Relaxed structures from a DFT study of these cases:
- (cyclopentadienyl)tris(dimethylamido)hafnium adsorbed on a full inhibitor layer of pyrrole (bound by pyrrole → C4H4N* + ½ H2; 4.7 per nm²) on bare W(110)
- the reaction [C4H3N]H* + HfCp(NMe2)3 → [C4H3N]Hf(C5H5)(NMe2)2* + HNMe2 (HfCp(NMe2)3 = (cyclopentadienyl)tris(dimethylamido)hafnium) at a full inhibitor layer of pyrrole (bound by pyrrole → C4H4N* + ½ H2; 4.7 per nm²) on bare W(110)
- the reaction HfCp(NMe2)3 → C11H22HfN3* + H* (by C-H scission; HfCp(NMe2)3 = (cyclopentadienyl)tris(dimethylamido)hafnium) at a full inhibitor layer of pyrrole (bound by pyrrole → C4H4N* + ½ H2; 4.7 per nm²) on bare W(110)
- the reaction HfCp(NMe2)3 → Hf(C5H5)(NMe2)2* + NMe2* (HfCp(NMe2)3 = (cyclopentadienyl)tris(dimethylamido)hafnium) at a full inhibitor layer of pyrrole (bound by pyrrole → C4H4N* + ½ H2; 4.7 per nm²) on bare W(110)
- (cyclopentadienyl)tris(dimethylamido)hafnium adsorbed on a full inhibitor layer of pyrrole (bound by pyrrole → C4H4N* + ½ H2; 4.7 per nm²), less one molecule per cell, on bare W(110)
- the reaction [C4H3N]H* + HfCp(NMe2)3 → [C4H3N]Hf(C5H5)(NMe2)2* + HNMe2 (HfCp(NMe2)3 = (cyclopentadienyl)tris(dimethylamido)hafnium) at a full inhibitor layer of pyrrole (bound by pyrrole → C4H4N* + ½ H2; 4.7 per nm²), less one molecule per cell, on bare W(110)
- the reaction HfCp(NMe2)3 → C11H22HfN3* + H* (by C-H scission; HfCp(NMe2)3 = (cyclopentadienyl)tris(dimethylamido)hafnium) at a full inhibitor layer of pyrrole (bound by pyrrole → C4H4N* + ½ H2; 4.7 per nm²), less one molecule per cell, on bare W(110)
- the reaction HfCp(NMe2)3 → Hf(C5H5)(NMe2)2* + NMe2* (HfCp(NMe2)3 = (cyclopentadienyl)tris(dimethylamido)hafnium) at a full inhibitor layer of pyrrole (bound by pyrrole → C4H4N* + ½ H2; 4.7 per nm²), less one molecule per cell, on bare W(110)

They can include metastable forms and reference structures, such as a clean host or a free molecule. Learned potentials proposed many of the starting structures, and made any amorphous part.

A slab (C39H51HfN10W84), relaxed in r2SCAN+rVV10 with the first 42 atoms held:
185
Lattice="12.9382 0 0 -5.9863 11.47 0 0 0 30" pbc="T T F"
W 3.862 0.273 6
W 11.586 0.819 6
W 6.373 1.365 6
W 1.159 1.912 6
W 8.883 2.458 6
W 3.669 3.004 6
W -1.545 3.55 6
W 6.179 4.096 6
W 0.965 4.643 6
W 8.69 5.189 6
W 3.476 5.735 6
W -1.738 6.281 6
W 5.986 6.827 6
W 0.772 7.374 6
W 8.497 7.92 6
W 3.283 8.466 6
W -1.931 9.012 6
W 5.793 9.558 6
W 0.579 10.104 6
W -4.635 10.651 6
W 3.09 11.197 6
W 0 0 8.235
W 7.724 0.546 8.235
W 2.51 1.092 8.235
W 10.235 1.639 8.235
W 5.021 2.185 8.235
W -0.193 2.731 8.235
W 7.531 3.277 8.235
W 2.317 3.823 8.235
W 10.042 4.37 8.235
W 4.828 4.916 8.235
W -0.386 5.462 8.235
W 7.338 6.008 8.235
W 2.124 6.554 8.235
W -3.09 7.101 8.235
W 4.635 7.647 8.235
W -0.579 8.193 8.235
W 7.145 8.739 8.235
W 1.931 9.285 8.235
W -3.283 9.832 8.235
W 4.441 10.378 8.235
W -0.772 10.924 8.235
W 3.858 0.276 10.445
W 8.869 2.453 10.434
W 0.962 4.642 10.427
W -1.728 6.291 10.447
W 11.574 0.818 10.457
W 6.378 1.37 10.468
W 1.145 1.907 10.477
W 3.659 3.006 10.452
W -1.542 3.555 10.482
W 6.169 4.091 10.487
W 8.69 5.168 10.48
W 3.48 5.745 10.494
W 6 6.822 10.48
W 0.778 7.36 10.487
W 8.491 7.917 10.464
W 3.298 8.468 10.468
W -1.93 8.998 10.472
W 5.784 9.532 10.488
W 0.57 10.096 10.452
W -4.635 10.64 10.459
W 3.09 11.181 10.479
W 7.736 0.588 12.612
W 2.294 3.809 12.637
W 10.02 4.357 12.561
W 2.134 6.527 12.589
W -3.264 9.87 12.634
W -0.793 10.892 12.631
W 2.492 1.075 12.694
W 10.21 1.619 12.654
W 4.98 2.16 12.689
W -0.193 2.794 12.661
W 4.874 4.92 12.676
W 7.351 5.972 12.736
W -3.076 7.089 12.671
W -0.554 8.175 12.734
W 7.141 8.681 12.659
W 1.911 9.281 12.706
W 4.453 10.362 12.729
W 6.93 11.458 12.681
W 7.544 3.259 12.842
W -0.384 5.449 12.769
W 4.601 7.617 12.844
C -0.757 1.603 14.307
C 4.238 3.682 14.32
C -3.745 8.688 14.324
C 1.169 10.899 14.297
C 10.465 0.06 14.73
N 10.748 1.48 14.678
C 2.364 2.324 14.733
N 2.783 3.69 14.657
C 7.498 7.104 14.741
N 7.755 8.532 14.674
C -0.588 9.391 14.727
N -0.279 10.806 14.651
C -0.115 0.368 14.779
C 3.56 1.51 14.812
C 4.738 2.381 14.806
C 8.808 6.442 14.807
C -3.099 7.461 14.798
C 0.686 8.672 14.806
C 1.762 9.659 14.8
C 5.769 10.843 14.777
C -0.357 5.185 14.918
C 7.667 3.185 15.016
C 4.357 7.367 15.029
H 8.116 1.141 15.225
H 4.576 5.259 15.234
H 3.524 0.542 15.295
H 1.464 2.142 15.303
H -2.242 4.299 15.282
H 8.913 5.491 15.305
H 0.761 7.732 15.332
H 5.852 9.897 15.279
H 2.427 4.321 15.375
H 6.678 6.843 15.397
H -2.177 7.355 15.353
H -1.434 9.15 15.361
H 3.659 11.248 15.382
H -0.575 11.399 15.422
H 0.73 0.305 15.45
H 10.403 2.043 15.45
H 5.568 2.272 15.491
H 7.446 9.081 15.471
H 2.602 9.562 15.463
N 8.044 2.032 15.713
N -1.384 4.647 15.684
H 1.585 5.947 15.676
N 4.451 6.159 15.718
H 6.847 5.032 15.904
C 0.644 5.448 15.881
C 7.246 4.046 16.049
H 4.251 9.367 15.996
C 4.322 8.303 16.092
H -3.667 10.168 16.294
C -1.062 4.531 17.004
C 7.827 2.136 17.056
C 4.488 6.304 17.066
C 0.211 5.042 17.162
C -4.116 10.558 17.201
C 7.351 3.41 17.302
H -3.74 7.536 17.335
C 4.408 7.654 17.34
H -0.34 7.943 17.392
H 0.019 10.336 17.394
H 7.096 9.176 17.583
H 3.183 0.825 17.696
H 8.03 1.31 17.721
H -1.754 4.109 17.717
H 4.564 5.445 17.716
C 2.337 0.202 17.946
C 7.682 10.041 17.865
H 7.73 6.764 17.97
H 0.748 5.132 18.094
H 9.313 5.98 18.148
C 8.799 6.954 18.172
H 7.116 3.831 18.268
H 4.395 8.114 18.317
C -0.715 8.033 18.422
C -0.409 10.389 18.41
H -0.872 11.37 18.537
H -1.41 7.213 18.6
N -1.351 9.317 18.653
C -5.482 10.827 19.02
C 1.497 0.362 19.069
H 0.155 7.89 19.085
H 0.445 10.337 19.106
Hf -3.268 9.558 19.335
N -3.929 7.639 19.43
H 6.668 10.668 19.741
H 1.605 1.112 19.837
H 7.427 6.667 20.44
C 8.506 6.869 20.543
H 9.007 5.891 20.609
H -1.162 9.119 21.339
N -3.062 10.031 21.311
H 8.669 7.402 21.48
H -4.886 10.994 21.731
C -1.845 9.644 22.009
C -3.948 10.729 22.217
H -1.318 10.521 22.414
H 2.496 0.183 22.604
H -2.068 8.98 22.857
H -4.192 10.106 23.09

A slab (C39H51HfN10W84), relaxed in r2SCAN+rVV10 with the first 42 atoms held:
185
Lattice="12.9382 0 0 -5.9863 11.47 0 0 0 30" pbc="T T F"
W 3.862 0.273 6
W 11.586 0.819 6
W 6.373 1.365 6
W 1.159 1.912 6
W 8.883 2.458 6
W 3.669 3.004 6
W -1.545 3.55 6
W 6.179 4.096 6
W 0.965 4.643 6
W 8.69 5.189 6
W 3.476 5.735 6
W -1.738 6.281 6
W 5.986 6.827 6
W 0.772 7.374 6
W 8.497 7.92 6
W 3.283 8.466 6
W -1.931 9.012 6
W 5.793 9.558 6
W 0.579 10.104 6
W -4.635 10.651 6
W 3.09 11.197 6
W 0 0 8.235
W 7.724 0.546 8.235
W 2.51 1.092 8.235
W 10.235 1.639 8.235
W 5.021 2.185 8.235
W -0.193 2.731 8.235
W 7.531 3.277 8.235
W 2.317 3.823 8.235
W 10.042 4.37 8.235
W 4.828 4.916 8.235
W -0.386 5.462 8.235
W 7.338 6.008 8.235
W 2.124 6.554 8.235
W -3.09 7.101 8.235
W 4.635 7.647 8.235
W -0.579 8.193 8.235
W 7.145 8.739 8.235
W 1.931 9.285 8.235
W -3.283 9.832 8.235
W 4.441 10.378 8.235
W -0.772 10.924 8.235
W 3.858 0.275 10.445
W 8.869 2.453 10.434
W 0.962 4.642 10.428
W -1.728 6.291 10.446
W 11.574 0.818 10.457
W 6.378 1.37 10.468
W 1.145 1.907 10.477
W 3.659 3.006 10.452
W -1.542 3.555 10.482
W 6.169 4.091 10.487
W 8.69 5.167 10.48
W 3.48 5.745 10.494
W 6 6.823 10.481
W 0.778 7.36 10.487
W 8.491 7.916 10.464
W 3.298 8.468 10.468
W -1.93 8.998 10.473
W 5.784 9.532 10.488
W 0.57 10.096 10.452
W -4.635 10.639 10.46
W 3.09 11.18 10.479
W 7.735 0.588 12.612
W 2.294 3.809 12.637
W 10.021 4.357 12.561
W 2.134 6.526 12.589
W -3.265 9.87 12.635
W -0.792 10.891 12.631
W 2.491 1.074 12.693
W 10.21 1.619 12.653
W 4.98 2.16 12.689
W -0.193 2.794 12.661
W 4.874 4.921 12.676
W 7.35 5.972 12.736
W -3.076 7.088 12.672
W -0.554 8.174 12.735
W 7.142 8.681 12.66
W 1.91 9.281 12.706
W 4.454 10.362 12.729
W 6.93 11.458 12.682
W 7.544 3.259 12.843
W -0.385 5.449 12.77
W 4.6 7.618 12.844
C -0.758 1.605 14.307
C 4.236 3.685 14.32
C -3.749 8.689 14.325
C 1.167 10.899 14.297
C 10.463 0.062 14.729
N 10.746 1.482 14.677
C 2.364 2.324 14.73
N 2.781 3.691 14.657
C 7.496 7.103 14.741
N 7.752 8.531 14.676
C -0.589 9.392 14.727
N -0.281 10.807 14.651
C -0.117 0.369 14.778
C 3.561 1.51 14.807
C 4.739 2.384 14.805
C 8.805 6.442 14.805
C -3.102 7.461 14.796
C 0.685 8.673 14.806
C 1.76 9.661 14.799
C 5.767 10.844 14.775
C -0.356 5.194 14.92
C 7.668 3.186 15.018
C 4.356 7.37 15.029
H 8.113 1.14 15.218
H 4.575 5.262 15.236
H 3.526 0.542 15.289
H 1.465 2.139 15.302
H -2.242 4.313 15.289
H 8.91 5.491 15.303
H 0.759 7.734 15.333
H 5.849 9.897 15.277
H 10.4 2.046 15.448
H 2.423 4.321 15.374
H 6.675 6.841 15.395
H -2.18 7.355 15.351
H -1.435 9.151 15.36
H 3.656 11.25 15.38
H -0.576 11.4 15.422
H 0.726 0.308 15.453
H 5.566 2.275 15.493
H 7.442 9.078 15.475
H 2.599 9.565 15.465
N 8.038 2.028 15.711
N -1.383 4.66 15.689
H 1.59 5.952 15.675
N 4.451 6.162 15.719
H 6.843 5.029 15.912
C 0.647 5.455 15.882
H 4.247 9.371 15.994
C 7.239 4.041 16.053
C 4.319 8.307 16.091
H -3.681 10.188 16.295
C -1.06 4.546 17.009
C 7.809 2.123 17.052
C 4.486 6.309 17.068
C 0.214 5.054 17.164
C -4.109 10.596 17.205
C 7.332 3.395 17.302
H -3.731 7.589 17.301
C 4.404 7.66 17.34
H -0.311 7.972 17.403
H 0.046 10.363 17.406
H 7.073 9.261 17.616
H 3.24 0.833 17.669
H 8.005 1.292 17.714
H -1.752 4.128 17.724
H 4.563 5.451 17.719
C 2.38 0.235 17.934
H 7.73 6.819 17.918
C -5.254 10.111 17.888
H 0.753 5.145 18.095
H 9.305 6.022 18.095
C 8.798 6.999 18.128
H 7.085 3.806 18.27
H 4.387 8.121 18.316
C -0.708 8.056 18.425
C -0.379 10.406 18.424
H -1.415 7.241 18.577
H -0.823 11.394 18.568
N -1.335 9.344 18.653
C -5.443 10.91 19.04
C 1.56 0.423 19.065
H 0.144 7.895 19.106
H 0.476 10.329 19.115
Hf -3.262 9.585 19.323
N -3.934 7.67 19.395
H 1.697 1.177 19.825
H 6.715 10.778 19.774
H 7.396 6.712 20.377
C 8.476 6.896 20.495
H 8.963 5.911 20.56
H -1.333 8.875 21.332
N -3.106 10.019 21.31
H 8.633 7.419 21.439
H -4.796 11.196 21.73
C -1.964 9.451 22.012
C -3.92 10.783 22.227
H -1.34 10.235 22.468
H 2.631 0.147 22.674
H -2.289 8.782 22.823
H -4.273 10.158 23.06

A slab (C28H28N7W84), relaxed in r2SCAN+rVV10 with the first 42 atoms held:
147
Lattice="12.9382 0 0 -5.9863 11.47 0 0 0 25" pbc="T T F"
W 3.862 0.273 6
W 11.586 0.819 6
W 6.373 1.365 6
W 1.159 1.912 6
W 8.883 2.458 6
W 3.669 3.004 6
W -1.545 3.55 6
W 6.179 4.096 6
W 0.965 4.643 6
W 8.69 5.189 6
W 3.476 5.735 6
W -1.738 6.281 6
W 5.986 6.827 6
W 0.772 7.374 6
W 8.497 7.92 6
W 3.283 8.466 6
W -1.931 9.012 6
W 5.793 9.558 6
W 0.579 10.104 6
W -4.635 10.651 6
W 3.09 11.197 6
W 0 0 8.235
W 7.724 0.546 8.235
W 2.51 1.092 8.235
W 10.235 1.639 8.235
W 5.021 2.185 8.235
W -0.193 2.731 8.235
W 7.531 3.277 8.235
W 2.317 3.823 8.235
W 10.042 4.37 8.235
W 4.828 4.916 8.235
W -0.386 5.462 8.235
W 7.338 6.008 8.235
W 2.124 6.554 8.235
W -3.09 7.101 8.235
W 4.635 7.647 8.235
W -0.579 8.193 8.235
W 7.145 8.739 8.235
W 1.931 9.285 8.235
W -3.283 9.832 8.235
W 4.441 10.378 8.235
W -0.772 10.924 8.235
W 3.858 0.28 10.446
W 8.873 2.454 10.439
W -1.721 6.293 10.448
W 0.571 10.103 10.45
W 11.581 0.822 10.473
W 6.378 1.371 10.469
W 1.139 1.901 10.486
W 3.65 3.007 10.456
W -1.544 3.536 10.491
W 6.171 4.088 10.487
W 0.944 4.631 10.455
W 8.693 5.167 10.484
W 3.48 5.745 10.491
W 6.003 6.819 10.479
W 0.789 7.377 10.465
W 8.492 7.917 10.462
W 3.301 8.467 10.464
W -1.928 9.004 10.467
W 5.789 9.525 10.484
W -4.634 10.641 10.456
W 3.09 11.18 10.475
W 7.742 0.58 12.617
W 2.292 3.821 12.649
W 10.026 4.339 12.563
W -0.384 5.507 12.628
W 2.132 6.537 12.579
W -3.26 9.879 12.626
W -0.79 10.896 12.632
W 2.473 1.079 12.685
W 10.214 1.609 12.661
W 4.976 2.152 12.689
W 4.884 4.918 12.67
W 7.349 5.974 12.732
W -3.08 7.1 12.662
W -0.56 8.181 12.722
W 7.141 8.672 12.658
W 1.904 9.282 12.699
W 4.437 10.332 12.72
W 6.911 11.446 12.674
W -0.2 2.837 12.841
W 7.556 3.256 12.841
W 4.593 7.61 12.849
C 12.174 1.446 14.318
C 4.261 3.669 14.306
C -3.741 8.698 14.318
C 1.176 10.88 14.304
C -0.729 4.254 14.526
N 10.744 1.328 14.696
C 2.367 2.325 14.719
N 2.801 3.698 14.667
C 7.477 7.142 14.736
N 7.762 8.562 14.671
C -0.583 9.365 14.728
N -0.275 10.782 14.655
C 4.483 11.377 14.743
C -0.114 0.23 14.8
C 3.567 1.502 14.792
C 4.748 2.368 14.804
C 8.768 6.459 14.794
C -3.118 7.458 14.791
C 0.693 8.65 14.816
C 1.762 9.638 14.802
C 5.772 10.708 14.799
H 10.192 3.591 14.945
C 7.662 3.176 15.016
C 4.33 7.341 15.038
H 1.048 5.413 15.143
H 8.16 1.146 15.237
N -1.941 4.137 15.248
H 4.581 5.234 15.204
H 3.526 0.534 15.279
H 1.479 2.139 15.311
H 8.854 5.5 15.272
H 0.785 7.709 15.339
H -1.439 9.121 15.345
H 5.844 9.738 15.252
H 0.783 0.159 15.403
C 0.035 5.113 15.352
H 6.649 6.887 15.384
H -2.208 7.344 15.36
H 2.621 9.521 15.433
H 3.662 11.102 15.395
H -0.568 11.373 15.428
H 10.462 1.84 15.528
H 5.57 2.253 15.496
H 2.558 4.287 15.458
H 7.472 9.107 15.478
N 8.068 2.038 15.721
N 4.424 6.12 15.704
H 6.808 5.014 15.886
C 7.228 4.038 16.042
C 4.28 8.253 16.122
H 4.22 9.32 16.057
C -1.912 4.83 16.417
C -0.698 5.468 16.51
C 7.857 2.15 17.064
H 10.179 4.811 17.087
C 4.451 6.236 17.057
C 7.354 3.414 17.3
H -0.364 6.087 17.328
C 4.358 7.579 17.356
H 8.083 1.337 17.737
H 4.541 5.365 17.688
H 7.107 3.832 18.264
H 4.344 8.021 18.341

A slab (C39H51HfN10W84), relaxed in r2SCAN+rVV10 with the first 42 atoms held:
185
Lattice="12.9382 0 0 -5.9863 11.47 0 0 0 30" pbc="T T F"
W 3.862 0.273 6
W 11.586 0.819 6
W 6.373 1.365 6
W 1.159 1.912 6
W 8.883 2.458 6
W 3.669 3.004 6
W -1.545 3.55 6
W 6.179 4.096 6
W 0.965 4.643 6
W 8.69 5.189 6
W 3.476 5.735 6
W -1.738 6.281 6
W 5.986 6.827 6
W 0.772 7.374 6
W 8.497 7.92 6
W 3.283 8.466 6
W -1.931 9.012 6
W 5.793 9.558 6
W 0.579 10.104 6
W -4.635 10.651 6
W 3.09 11.197 6
W 0 0 8.235
W 7.724 0.546 8.235
W 2.51 1.092 8.235
W 10.235 1.639 8.235
W 5.021 2.185 8.235
W -0.193 2.731 8.235
W 7.531 3.277 8.235
W 2.317 3.823 8.235
W 10.042 4.37 8.235
W 4.828 4.916 8.235
W -0.386 5.462 8.235
W 7.338 6.008 8.235
W 2.124 6.554 8.235
W -3.09 7.101 8.235
W 4.635 7.647 8.235
W -0.579 8.193 8.235
W 7.145 8.739 8.235
W 1.931 9.285 8.235
W -3.283 9.832 8.235
W 4.441 10.378 8.235
W -0.772 10.924 8.235
W 3.862 0.276 10.44
W 8.872 2.452 10.431
W 3.662 3.009 10.446
W 0.958 4.64 10.432
W -1.731 6.29 10.449
W 0.571 10.096 10.448
W 11.579 0.814 10.464
W 6.382 1.373 10.465
W 1.142 1.911 10.478
W -1.541 3.551 10.487
W 6.17 4.094 10.488
W 8.69 5.168 10.484
W 3.477 5.745 10.494
W 5.998 6.822 10.48
W 0.775 7.359 10.488
W 8.491 7.918 10.47
W 3.295 8.466 10.466
W -1.929 8.993 10.466
W 5.783 9.531 10.492
W -4.634 10.639 10.464
W 3.091 11.178 10.479
W 7.734 0.593 12.609
W 10.208 1.617 12.647
W 2.293 3.803 12.632
W 10.024 4.349 12.558
W 2.126 6.535 12.59
W -3.248 9.84 12.648
W -0.784 10.901 12.62
W 2.528 1.086 12.672
W 4.989 2.169 12.69
W -0.19 2.785 12.679
W 4.869 4.926 12.676
W 7.346 5.97 12.744
W -3.089 7.088 12.69
W -0.565 8.176 12.73
W 7.122 8.666 12.661
W 1.903 9.278 12.706
W 4.429 10.358 12.727
W 6.901 11.456 12.698
W 7.546 3.261 12.842
W -0.383 5.441 12.769
W 4.587 7.618 12.848
H -4.243 11.148 13.616
C -0.776 1.582 14.343
C 4.219 3.689 14.318
C -3.74 8.672 14.342
C 1.15 10.898 14.29
N -0.298 10.794 14.646
C 10.409 0.054 14.744
N 10.719 1.471 14.683
C 2.352 2.317 14.721
N 2.759 3.689 14.656
N 7.752 8.548 14.677
C -0.593 9.374 14.722
C 12.754 0.326 14.81
C 3.551 1.512 14.819
C 4.724 2.389 14.806
C 8.767 6.442 14.835
C 7.471 7.123 14.754
C -3.121 7.439 14.825
C 0.685 8.668 14.812
C 1.749 9.664 14.797
C 5.698 10.822 14.816
C -0.365 5.196 14.937
C 7.64 3.189 15.028
C 4.337 7.379 15.055
H 8.085 1.148 15.223
H 4.551 5.266 15.217
H 3.514 0.555 15.325
H 1.438 2.128 15.267
H -2.317 4.474 15.29
H 8.843 5.485 15.326
H 0.765 7.731 15.34
H -1.446 9.123 15.34
H 5.773 9.858 15.289
H 0.729 0.212 15.38
H 10.346 2.063 15.42
H 2.398 4.319 15.372
H 6.637 6.875 15.398
H -2.194 7.317 15.367
H 3.585 11.258 15.379
H -0.602 11.39 15.41
H 5.557 2.29 15.489
H 7.44 9.103 15.476
H 2.593 9.575 15.455
N 8.013 2.035 15.721
N -1.455 4.8 15.699
H 1.575 5.948 15.714
N 4.413 6.156 15.718
H 6.788 5.022 15.911
C 0.597 5.527 15.918
C 7.197 4.04 16.058
C 4.246 8.287 16.139
H 4.183 9.355 16.069
H -3.111 9.488 16.868
C -1.237 4.894 17.044
C 7.777 2.126 17.063
H 3.602 2.92 17.148
C 4.378 6.263 17.071
C 0.052 5.359 17.215
H 0.67 1.086 17.275
C 7.287 3.394 17.31
H 4.944 1.002 17.443
H 11.859 1.018 17.436
C 4.264 7.604 17.374
H -0.221 2.583 17.534
H 6.881 8.491 17.501
H -3.876 8.08 17.618
H 7.975 1.295 17.724
H 4.438 5.388 17.7
C -0.183 1.524 17.82
H -2.003 4.619 17.754
C -3.565 9.114 17.791
C 7.04 9.499 17.878
H 2.049 3.098 17.993
C 3.075 2.739 18.093
H 6.173 10.116 18.085
H 0.539 5.562 18.157
N -4.698 9.956 18.16
H 7.023 3.802 18.275
C 4.484 0.845 18.428
N 3.114 1.327 18.442
H 4.199 8.036 18.362
H -2.805 9.125 18.576
H -1.449 11.245 18.653
H 3.574 3.347 18.864
H 5.117 1.38 19.153
N -0.021 1.338 19.258
Hf 1.654 0.261 19.372
H 10.876 1.548 19.72
H -1.112 3.033 19.848
C 11.856 1.949 20.015
H -2.089 10.051 20.804
H -4.569 9.032 21.015
H 11.992 1.768 21.081
C -2.973 10.589 21.112
C -4.28 10.049 21.234
C 2.961 0.485 21.48
H 3.791 1.174 21.478
C -5.136 11.079 21.676
C 1.622 0.79 21.819
H 6.739 10.991 21.841
H 1.255 1.758 22.124

A slab (C39H51HfN10W84), relaxed in r2SCAN+rVV10 with the first 42 atoms held:
185
Lattice="12.9382 0 0 -5.9863 11.47 0 0 0 30" pbc="T T F"
W 3.862 0.273 6
W 11.586 0.819 6
W 6.373 1.365 6
W 1.159 1.912 6
W 8.883 2.458 6
W 3.669 3.004 6
W -1.545 3.55 6
W 6.179 4.096 6
W 0.965 4.643 6
W 8.69 5.189 6
W 3.476 5.735 6
W -1.738 6.281 6
W 5.986 6.827 6
W 0.772 7.374 6
W 8.497 7.92 6
W 3.283 8.466 6
W -1.931 9.012 6
W 5.793 9.558 6
W 0.579 10.104 6
W -4.635 10.651 6
W 3.09 11.197 6
W 0 0 8.235
W 7.724 0.546 8.235
W 2.51 1.092 8.235
W 10.235 1.639 8.235
W 5.021 2.185 8.235
W -0.193 2.731 8.235
W 7.531 3.277 8.235
W 2.317 3.823 8.235
W 10.042 4.37 8.235
W 4.828 4.916 8.235
W -0.386 5.462 8.235
W 7.338 6.008 8.235
W 2.124 6.554 8.235
W -3.09 7.101 8.235
W 4.635 7.647 8.235
W -0.579 8.193 8.235
W 7.145 8.739 8.235
W 1.931 9.285 8.235
W -3.283 9.832 8.235
W 4.441 10.378 8.235
W -0.772 10.924 8.235
W 3.862 0.28 10.444
W 8.871 2.453 10.433
W -1.722 6.292 10.446
W 0.572 10.102 10.448
W 11.587 0.817 10.48
W 6.379 1.372 10.47
W 1.137 1.904 10.487
W 3.653 3.011 10.452
W -1.544 3.532 10.492
W 6.17 4.089 10.488
W 0.941 4.629 10.457
W 8.692 5.167 10.484
W 3.477 5.746 10.491
W 6.001 6.82 10.479
W 0.788 7.375 10.465
W 8.492 7.919 10.465
W 3.3 8.466 10.463
W -1.927 9 10.459
W 5.788 9.524 10.488
W -4.633 10.641 10.461
W 3.091 11.177 10.475
W 7.74 0.576 12.618
W 10.209 1.614 12.643
W 2.287 3.816 12.642
W 10.02 4.332 12.556
W -0.39 5.506 12.629
W 2.126 6.543 12.579
W -3.242 9.851 12.642
W -0.785 10.902 12.629
W 2.507 1.096 12.673
W 4.979 2.158 12.695
W 4.882 4.924 12.672
W 7.347 5.963 12.738
W -3.089 7.095 12.667
W -0.569 8.183 12.718
W 7.121 8.655 12.66
W 1.898 9.277 12.696
W 4.422 10.329 12.721
W 6.889 11.446 12.699
W 7.558 3.252 12.848
W -0.211 2.844 12.866
W 4.584 7.61 12.863
H -4.251 11.149 13.615
C 12.113 1.449 14.34
C 4.263 3.685 14.312
C -3.735 8.661 14.315
C 1.168 10.862 14.304
C -0.697 4.258 14.558
N 10.676 1.305 14.68
C 2.371 2.327 14.712
N 2.797 3.703 14.658
C 7.472 7.127 14.738
N 7.763 8.547 14.662
C -0.567 9.315 14.73
N -0.285 10.742 14.658
C 12.75 0.242 14.842
C 3.581 1.517 14.805
C 4.751 2.39 14.817
C 8.758 6.434 14.799
C -3.121 7.425 14.799
C 0.719 8.626 14.823
C 1.767 9.627 14.804
C 4.434 11.349 14.761
C 5.728 10.71 14.859
C 7.661 3.161 15.035
H 10.219 3.617 14.965
C 4.343 7.349 15.072
H 8.097 1.113 15.235
H 4.614 5.242 15.214
H 1.074 5.433 15.162
H 3.544 0.557 15.303
H 1.486 2.134 15.307
N -1.905 4.14 15.285
H 8.84 5.472 15.271
H 0.827 7.681 15.335
H 5.829 9.736 15.3
H 0.73 0.179 15.412
H 2.541 4.294 15.444
C 0.065 5.124 15.379
H 6.643 6.883 15.39
H -2.202 7.3 15.35
H -1.412 9.053 15.352
H 2.646 9.509 15.405
H 3.605 11.083 15.405
H -0.58 11.323 15.439
H 10.346 1.836 15.482
H 5.584 2.272 15.495
H 7.489 9.086 15.494
N 8.033 2.004 15.728
N 4.463 6.124 15.726
H 6.846 5.008 15.926
C 7.247 4.022 16.07
H 4.197 9.315 16.116
C 4.278 8.248 16.166
H -3.095 9.987 16.271
C -1.882 4.843 16.448
C -0.668 5.484 16.536
C 7.824 2.106 17.074
H 10.205 4.831 17.113
C 4.492 6.225 17.08
H 3.341 3.144 17.212
C 7.355 3.381 17.323
H -0.335 6.115 17.346
H 11.184 1.784 17.36
C 4.371 7.562 17.395
H 7.923 8.366 17.435
C -3.057 10.022 17.367
H 11.72 0.105 17.483
H 8.031 1.278 17.737
H 1.628 3.08 17.682
H 4.608 5.349 17.7
H -2.707 9.043 17.718
C 7.64 9.371 17.744
H -2.344 10.79 17.67
N -4.383 10.324 17.899
C 11.508 1.005 18.064
C 2.651 3.026 18.059
H 6.625 9.538 18.084
H 4.937 1.735 18.162
H 7.115 3.795 18.292
H 4.345 7.99 18.386
H 10.658 0.803 18.734
N 2.904 1.758 18.729
H -0.725 3.504 18.717
H 2.819 3.879 18.734
N -0.261 1.447 18.791
C 4.313 1.668 19.065
Hf 1.432 0.47 19.29
C -0.5 2.719 19.451
H 4.546 0.727 19.566
H 4.626 2.49 19.727
H 0.385 3.043 20.01
H -1.342 2.662 20.157
H -4.386 9.008 20.585
C -4.375 10.019 20.963
H -2.206 10.513 20.989
C -3.227 10.819 21.165
H 6.4 10.455 21.261
C -5.51 10.782 21.316
C 2.334 0.615 21.634
C 0.921 0.591 21.733
H 2.974 1.451 21.873
H 0.293 1.403 22.067
